Relaxed surfaces of Co2MnGe (Fm-3m)

Miller indices refer to the conventional cell with roughly a = 5.7 Å. A slab's termination, or an adsorbate's site, needn't be the most stable one. Unless it was free, the lattice is the bulk crystal's, which may come from another functional.

A (110) slab with N2 added as an adsorbate (Co20Ge10Mn10N2, net moment 54.9 μB), relaxed in r2SCAN with the first 24 atoms held:
42
Lattice="4.0201 5.6853 0 -4.0201 5.6853 0 0 0 22.3202" pbc="T T F"
Mn 0 0 5.869
Ge 0 2.843 5.904
Co -2.01 4.204 5.895
Co 2.01 4.204 5.895
Mn 0 5.685 5.869
Co -2.01 7.166 5.895
Co 2.01 7.166 5.895
Ge 0 8.528 5.904
Co 0 1.42 7.907
Mn -2.01 2.843 7.911
Mn 2.01 2.843 7.911
Co 0 4.266 7.907
Ge -2.01 5.685 7.872
Ge 2.01 5.685 7.872
Co 0 7.105 7.907
Co 0 9.951 7.907
Mn 0 0 9.91
Ge 0 2.843 9.91
Co -2.01 4.272 9.91
Co 2.01 4.272 9.91
Mn 0 5.685 9.91
Co -2.01 7.099 9.91
Co 2.01 7.099 9.91
Ge 0 8.528 9.91
Co -0.003 1.411 11.939
Mn -2.01 2.86 11.888
Co 0.002 4.274 11.939
Ge -2.01 5.685 11.894
Co 0.002 7.096 11.939
Mn -2.011 8.511 11.888
Co -0.003 9.959 11.939
Ge 2.01 5.685 11.963
Ge -0.001 2.843 13.934
Co 2.009 4.116 13.892
Co -2.011 4.289 13.926
Co -2.011 7.081 13.927
Co 2.009 7.254 13.893
Ge -0.001 8.528 13.934
Mn 0.142 5.685 14.04
Mn 3.876 5.685 14.04
N -2.622 5.685 15.311
N -1.4 5.685 15.31
